Relaxed structures: Pnnm RuAs2(010) on Ibam SiSe2(110)

2 cells of RuAs2(010) on 1 of SiSe2(110), with [001] along [001]; the film is strained by +4.7% and −2.2% in the plane and −0.7% along its normal. The learned potential PET-MAD placed the film on the substrate, for up to three pairs of terminations. DFT then relaxed up to 6 Å on each side of the interface, with the rest of the substrate held and the rest of the film rigid, and the same atoms of each slab alone.

The interface (32 As, 16 Ru, 16 Se and 8 Si atoms), relaxed in r2SCAN+rVV10:
72
Lattice="5.8508 0 0 -2.9254 5.68 0 0 0 57.6" pbc="T T F"
Se -0.018 3.573 7.056
Se 2.906 5.561 8.396
Si -1.481 3.853 8.779
Si 1.444 3.853 8.78
Se 2.905 2.138 9.131
Se -0.018 4.134 10.507
Se 0 0.337 12.176
Se 2.925 2.368 13.442
Si 1.463 0.674 13.898
Si 4.388 0.674 13.898
Se 0 4.661 14.354
Se 0 1.011 15.619
Se 2.925 2.84 17.275
Se 0 4.871 18.54
Si -1.463 3.177 18.996
Si 1.463 3.177 18.996
Se 0 1.484 19.452
Se 2.925 3.514 20.718
Se -0.067 5.329 22.391
Se -0.068 1.58 23.812
Si -1.546 5.528 24.119
Si 1.409 5.529 24.12
Se 2.856 3.814 24.496
Se 2.856 0.196 25.854
As 1.349 2.877 27.409
As 4.362 2.878 27.408
Ru -0.071 4.731 28.312
Ru 2.855 4.609 28.354
As 1.364 0.931 29.029
As 4.346 0.931 29.029
As 2.854 3.746 30.498
As -0.071 3.781 30.496
Ru 1.382 1.903 31.304
Ru 4.328 1.903 31.305
As 2.854 0.063 32.112
As 5.78 0.059 32.112
As 1.393 2.887 33.552
As 4.319 2.887 33.552
Ru -0.072 4.747 34.367
Ru 2.854 4.747 34.367
As 1.392 0.932 35.177
As 4.317 0.932 35.177
As -0.07 3.771 36.63
As 2.855 3.771 36.63
Ru 1.395 1.908 37.44
Ru 4.32 1.908 37.44
As 2.857 0.045 38.255
As 5.782 0.045 38.255
As 1.393 2.887 39.702
As 4.319 2.887 39.702
Ru -0.072 4.747 40.517
Ru 2.854 4.747 40.517
As 1.392 0.932 41.327
As 4.317 0.932 41.327
As -0.07 3.771 42.781
As 2.855 3.771 42.781
Ru 1.395 1.908 43.591
Ru 4.32 1.908 43.591
As 2.857 0.045 44.405
As 5.782 0.045 44.405
As 1.397 2.904 45.837
As 4.322 2.904 45.837
Ru -0.068 4.742 46.656
Ru 2.857 4.742 46.656
As 1.396 0.927 47.434
As 4.321 0.927 47.434
As -0.067 3.743 48.938
As 2.858 3.743 48.938
Ru 1.396 1.825 49.607
Ru 4.322 1.825 49.607
As 2.854 0.062 50.533
As 5.779 0.062 50.533

The strained slab of Pnnm RuAs2(010) alone (32 As and 16 Ru atoms), relaxed in r2SCAN+rVV10:
48
Lattice="5.8508 0 0 -2.9254 5.68 0 0 0 38.4" pbc="T T F"
As 1.388 2.968 7.615
As 4.313 2.968 7.615
Ru -0.075 4.706 8.601
Ru 2.85 4.706 8.601
As 1.388 0.975 9.226
As 4.314 0.975 9.226
As -0.075 3.789 10.726
As 2.851 3.789 10.726
Ru 1.388 1.93 11.522
Ru 4.314 1.93 11.522
As 2.851 0.091 12.335
As 5.776 0.091 12.335
As 1.39 2.907 13.773
As 4.315 2.907 13.773
Ru -0.075 4.767 14.588
Ru 2.85 4.767 14.588
As 1.388 0.952 15.398
As 4.313 0.952 15.398
As -0.074 3.791 16.851
As 2.852 3.791 16.851
Ru 1.391 1.928 17.662
Ru 4.316 1.928 17.662
As 2.853 0.065 18.476
As 5.778 0.065 18.476
As 1.39 2.907 19.924
As 4.315 2.907 19.924
Ru -0.075 4.767 20.738
Ru 2.85 4.767 20.738
As 1.388 0.952 21.548
As 4.313 0.952 21.548
As -0.074 3.791 23.002
As 2.852 3.791 23.002
Ru 1.391 1.928 23.812
Ru 4.316 1.928 23.812
As 2.853 0.065 24.626
As 5.778 0.065 24.626
As 1.393 2.925 26.058
As 4.319 2.925 26.058
Ru -0.072 4.763 26.877
Ru 2.854 4.763 26.877
As 1.392 0.948 27.655
As 4.318 0.948 27.655
As -0.071 3.763 29.159
As 2.855 3.763 29.159
Ru 1.393 1.845 29.828
Ru 4.318 1.845 29.828
As 2.85 0.083 30.754
As 5.776 0.083 30.754
